Relaxed structures from a DFT study of CH3CH2CH3 adsorbed on Al/Rh-terminated RhAl(110)

They can include metastable forms and reference structures, such as a clean host or a free molecule. Learned potentials proposed many of the starting structures, and made any amorphous part.

A slab (Al32C3H8Rh32), relaxed in rev-vdW-DF2 with the first 32 atoms held:
75
Lattice="10.3569 0 0 -3.4523 9.7646 0 0 0 25" pbc="T T F"
Rh 0.863 1.221 6
Al 3.452 1.221 6
Rh 6.042 1.221 6
Al 8.631 1.221 6
Al 0 3.662 6
Rh 2.589 3.662 6
Al 5.178 3.662 6
Rh 7.768 3.662 6
Rh -0.863 6.103 6
Al 1.726 6.103 6
Rh 4.315 6.103 6
Al 6.905 6.103 6
Al -1.726 8.544 6
Rh 0.863 8.544 6
Al 3.452 8.544 6
Rh 6.042 8.544 6
Al 0 0 8.114
Rh 2.589 0 8.114
Al 5.178 0 8.114
Rh 7.768 0 8.114
Rh -0.863 2.441 8.114
Al 1.726 2.441 8.114
Rh 4.315 2.441 8.114
Al 6.905 2.441 8.114
Al -1.726 4.882 8.114
Rh 0.863 4.882 8.114
Al 3.452 4.882 8.114
Rh 6.042 4.882 8.114
Rh -2.589 7.324 8.114
Al 0 7.324 8.114
Rh 2.589 7.324 8.114
Al 5.179 7.324 8.114
Rh 0.853 1.225 10.192
Al 3.453 1.22 10.247
Rh 6.038 1.222 10.184
Rh 2.582 3.669 10.192
Al 5.178 3.662 10.247
Rh 7.775 3.654 10.191
Rh -0.854 6.098 10.191
Rh 4.319 6.101 10.185
Al 6.904 6.104 10.247
Al -1.726 8.544 10.247
Rh 0.861 8.547 10.184
Al 3.453 8.544 10.245
Rh 6.044 8.541 10.185
Al 8.627 1.214 10.253
Al 0 3.662 10.253
Al 1.731 6.109 10.253
Rh 2.585 0.002 12.254
Rh 4.312 2.444 12.254
Rh 9.492 2.436 12.278
Rh 0.867 4.886 12.278
Rh 6.045 4.878 12.254
Rh -2.584 7.322 12.254
Rh 2.597 7.334 12.253
Rh 4.308 9.754 12.253
Al 1.746 2.427 12.392
Al 6.883 2.426 12.423
Al 3.474 4.896 12.426
Al 8.611 4.896 12.384
Al 0.007 7.348 12.423
Al 6.899 9.74 12.426
Al 5.176 0.002 12.456
Al 5.182 7.321 12.456
H -0.781 2.6 14.487
H 0.745 4.751 14.491
H -1.557 4.766 15.519
C -0.866 2.718 15.601
C 0.604 4.79 15.604
H 8.521 2.286 15.887
H 0.692 5.847 15.893
H -0.062 2.104 16.036
C -0.74 4.186 15.987
H 1.448 4.232 16.039
H -0.887 4.288 17.076

A slab (Al32C3H8Rh32), relaxed in rev-vdW-DF2 with the first 32 atoms held:
75
Lattice="10.3569 0 0 -3.4523 9.7646 0 0 0 25" pbc="T T F"
Rh 0.863 1.221 6
Al 3.452 1.221 6
Rh 6.042 1.221 6
Al 8.631 1.221 6
Al 0 3.662 6
Rh 2.589 3.662 6
Al 5.178 3.662 6
Rh 7.768 3.662 6
Rh -0.863 6.103 6
Al 1.726 6.103 6
Rh 4.315 6.103 6
Al 6.905 6.103 6
Al -1.726 8.544 6
Rh 0.863 8.544 6
Al 3.452 8.544 6
Rh 6.042 8.544 6
Al 0 0 8.114
Rh 2.589 0 8.114
Al 5.178 0 8.114
Rh 7.768 0 8.114
Rh -0.863 2.441 8.114
Al 1.726 2.441 8.114
Rh 4.315 2.441 8.114
Al 6.905 2.441 8.114
Al -1.726 4.882 8.114
Rh 0.863 4.882 8.114
Al 3.452 4.882 8.114
Rh 6.042 4.882 8.114
Rh -2.589 7.324 8.114
Al 0 7.324 8.114
Rh 2.589 7.324 8.114
Al 5.179 7.324 8.114
Rh 0.86 1.223 10.186
Al 3.449 1.216 10.247
Rh 6.041 1.219 10.185
Al 8.631 1.221 10.248
Al -0.001 3.661 10.248
Rh 2.588 3.66 10.184
Rh 7.756 3.67 10.194
Rh -0.862 6.104 10.185
Al 1.726 6.103 10.248
Rh 4.326 6.095 10.193
Al -1.723 8.548 10.247
Rh 0.866 8.541 10.186
Al 3.452 8.544 10.248
Rh 6.042 8.545 10.185
Al 5.176 3.657 10.252
Al 6.908 6.107 10.253
Rh 2.589 -0.001 12.256
Rh 7.768 0 12.255
Rh 4.307 2.429 12.251
Rh 9.489 2.445 12.254
Rh 0.863 4.882 12.255
Rh 6.041 4.881 12.286
Rh -2.581 7.334 12.252
Rh 2.595 7.319 12.254
Al 0.004 0.01 12.45
Al 1.718 2.433 12.449
Al 6.904 2.42 12.411
Al -1.707 4.89 12.413
Al 3.432 4.875 12.406
Al 0.008 7.33 12.449
Al 5.179 7.344 12.409
Al 1.722 9.754 12.449
H 5.97 4.898 14.373
H 4.537 3.224 15.537
C 5.968 4.872 15.509
H 7.09 6.742 15.616
H 3.799 4.839 15.671
H 5.324 6.939 15.724
H 6.832 4.238 15.767
C 4.668 4.229 15.968
C 6.168 6.292 16.017
H 4.647 4.136 17.065
H 6.23 6.306 17.116

A slab (Al32C3H8Rh32), relaxed in rev-vdW-DF2 with the first 32 atoms held:
75
Lattice="10.3569 0 0 -3.4523 9.7646 0 0 0 25" pbc="T T F"
Rh 0.863 1.221 6
Al 3.452 1.221 6
Rh 6.042 1.221 6
Al 8.631 1.221 6
Al 0 3.662 6
Rh 2.589 3.662 6
Al 5.178 3.662 6
Rh 7.768 3.662 6
Rh -0.863 6.103 6
Al 1.726 6.103 6
Rh 4.315 6.103 6
Al 6.905 6.103 6
Al -1.726 8.544 6
Rh 0.863 8.544 6
Al 3.452 8.544 6
Rh 6.042 8.544 6
Al 0 0 8.114
Rh 2.589 0 8.114
Al 5.178 0 8.114
Rh 7.768 0 8.114
Rh -0.863 2.441 8.114
Al 1.726 2.441 8.114
Rh 4.315 2.441 8.114
Al 6.905 2.441 8.114
Al -1.726 4.882 8.114
Rh 0.863 4.882 8.114
Al 3.452 4.882 8.114
Rh 6.042 4.882 8.114
Rh -2.589 7.324 8.114
Al 0 7.324 8.114
Rh 2.589 7.324 8.114
Al 5.179 7.324 8.114
Rh 0.852 1.228 10.194
Al 3.452 1.22 10.248
Rh 6.04 1.219 10.185
Rh 2.59 3.663 10.185
Al 5.178 3.662 10.248
Rh 7.779 3.654 10.194
Rh -0.863 6.105 10.185
Al 1.729 6.108 10.247
Rh 4.318 6.101 10.186
Al 6.904 6.103 10.248
Al -1.726 8.544 10.248
Rh 0.859 8.547 10.186
Al 3.449 8.54 10.247
Rh 6.04 8.543 10.185
Al 8.627 1.217 10.253
Al 0.003 3.666 10.253
Rh 2.583 0.004 12.254
Rh -0.864 2.441 12.286
Rh 4.315 2.442 12.255
Rh 0.871 4.894 12.251
Rh 6.046 4.879 12.253
Rh -2.59 7.324 12.255
Rh 2.589 7.324 12.255
Rh 4.306 9.753 12.251
Al 1.745 2.449 12.409
Al 6.884 2.434 12.411
Al -1.726 4.904 12.411
Al 3.46 4.89 12.449
Al 0.003 7.334 12.449
Al 5.174 7.313 12.449
Al 6.904 9.744 12.409
Al 1.717 9.758 12.449
H -0.829 2.411 14.37
C 9.493 2.434 15.505
H 8.401 0.546 15.578
H 0.528 4.113 15.582
H 10.167 0.379 15.73
H 1.297 2.515 15.732
H 8.607 3.05 15.737
C 9.305 1.009 16.003
C 0.406 3.104 16.006
H 9.216 0.99 17.101
H 0.393 3.193 17.103

A slab (Al32C3H8Rh32), relaxed in rev-vdW-DF2 with the first 32 atoms held:
75
Lattice="10.3569 0 0 -3.4523 9.7646 0 0 0 25" pbc="T T F"
Rh 0.863 1.221 6
Al 3.452 1.221 6
Rh 6.042 1.221 6
Al 8.631 1.221 6
Al 0 3.662 6
Rh 2.589 3.662 6
Al 5.178 3.662 6
Rh 7.768 3.662 6
Rh -0.863 6.103 6
Al 1.726 6.103 6
Rh 4.315 6.103 6
Al 6.905 6.103 6
Al -1.726 8.544 6
Rh 0.863 8.544 6
Al 3.452 8.544 6
Rh 6.042 8.544 6
Al 0 0 8.114
Rh 2.589 0 8.114
Al 5.178 0 8.114
Rh 7.768 0 8.114
Rh -0.863 2.441 8.114
Al 1.726 2.441 8.114
Rh 4.315 2.441 8.114
Al 6.905 2.441 8.114
Al -1.726 4.882 8.114
Rh 0.863 4.882 8.114
Al 3.452 4.882 8.114
Rh 6.042 4.882 8.114
Rh -2.589 7.324 8.114
Al 0 7.324 8.114
Rh 2.589 7.324 8.114
Al 5.179 7.324 8.114
Rh 0.866 1.218 10.186
Al 3.452 1.22 10.248
Rh 6.042 1.222 10.185
Al 8.634 1.225 10.247
Al -0.003 3.657 10.247
Rh 2.588 3.66 10.185
Al 5.179 3.662 10.248
Rh 7.764 3.664 10.186
Rh -0.864 6.102 10.185
Rh 4.304 6.111 10.193
Al 6.904 6.103 10.248
Al -1.726 8.544 10.248
Rh 0.874 8.536 10.194
Rh 6.043 8.546 10.184
Al 1.723 6.099 10.253
Al 3.455 8.548 10.253
Rh 7.776 0.012 12.252
Rh -0.863 2.441 12.255
Rh 4.315 2.441 12.255
Rh 0.854 4.871 12.251
Rh 6.036 4.887 12.254
Rh -2.589 7.324 12.255
Rh 2.589 7.323 12.286
Rh -0.858 9.761 12.254
Al 0.008 0.008 12.45
Al 5.179 0.021 12.412
Al 1.722 2.431 12.449
Al 6.908 2.451 12.449
Al 3.452 4.861 12.407
Al 8.622 4.875 12.449
Al -0.02 7.316 12.412
Al 5.198 7.331 12.408
H 2.642 7.279 14.373
C 2.623 7.285 15.508
H 1.439 5.452 15.564
H 4.103 8.888 15.594
H 3.196 5.195 15.7
H 4.789 7.248 15.707
H 1.775 7.943 15.762
C 2.368 5.864 15.988
C 3.934 7.879 16.002
H 2.286 5.834 17.086
H 3.939 7.949 17.101

A slab (Al32C3H8Rh32), relaxed in rev-vdW-DF2 with the first 32 atoms held:
75
Lattice="10.3569 0 0 -3.4523 9.7646 0 0 0 25" pbc="T T F"
Rh 0.863 1.221 6
Al 3.452 1.221 6
Rh 6.042 1.221 6
Al 8.631 1.221 6
Al 0 3.662 6
Rh 2.589 3.662 6
Al 5.178 3.662 6
Rh 7.768 3.662 6
Rh -0.863 6.103 6
Al 1.726 6.103 6
Rh 4.315 6.103 6
Al 6.905 6.103 6
Al -1.726 8.544 6
Rh 0.863 8.544 6
Al 3.452 8.544 6
Rh 6.042 8.544 6
Al 0 0 8.114
Rh 2.589 0 8.114
Al 5.178 0 8.114
Rh 7.768 0 8.114
Rh -0.863 2.441 8.114
Al 1.726 2.441 8.114
Rh 4.315 2.441 8.114
Al 6.905 2.441 8.114
Al -1.726 4.882 8.114
Rh 0.863 4.882 8.114
Al 3.452 4.882 8.114
Rh 6.042 4.882 8.114
Rh -2.589 7.324 8.114
Al 0 7.324 8.114
Rh 2.589 7.324 8.114
Al 5.179 7.324 8.114
Rh 0.866 1.218 10.186
Al 3.452 1.22 10.248
Rh 6.042 1.222 10.185
Al 8.634 1.225 10.247
Al -0.003 3.657 10.247
Rh 2.588 3.66 10.185
Al 5.179 3.662 10.248
Rh 7.764 3.664 10.186
Rh -0.864 6.102 10.185
Rh 4.304 6.111 10.193
Al 6.904 6.103 10.248
Al -1.726 8.544 10.248
Rh 0.874 8.536 10.194
Rh 6.043 8.546 10.185
Al 1.723 6.099 10.253
Al 3.455 8.548 10.253
Rh 7.776 0.012 12.252
Rh -0.863 2.441 12.256
Rh 4.315 2.441 12.255
Rh 0.855 4.871 12.252
Rh 6.036 4.886 12.254
Rh -2.589 7.324 12.255
Rh 2.589 7.323 12.287
Rh -0.858 9.761 12.254
Al 0.008 0.008 12.449
Al 5.179 0.021 12.412
Al 1.722 2.431 12.449
Al 6.908 2.451 12.449
Al 3.452 4.861 12.409
Al 8.622 4.875 12.449
Al -0.02 7.316 12.412
Al 5.198 7.331 12.409
H 2.636 7.289 14.376
C 2.611 7.314 15.511
H 1.477 5.45 15.593
H 4.046 8.957 15.576
H 3.24 5.244 15.74
H 4.776 7.34 15.725
H 1.744 7.951 15.749
C 2.393 5.894 16.014
C 3.902 7.952 16.002
H 2.307 5.88 17.112
H 3.897 8.044 17.1
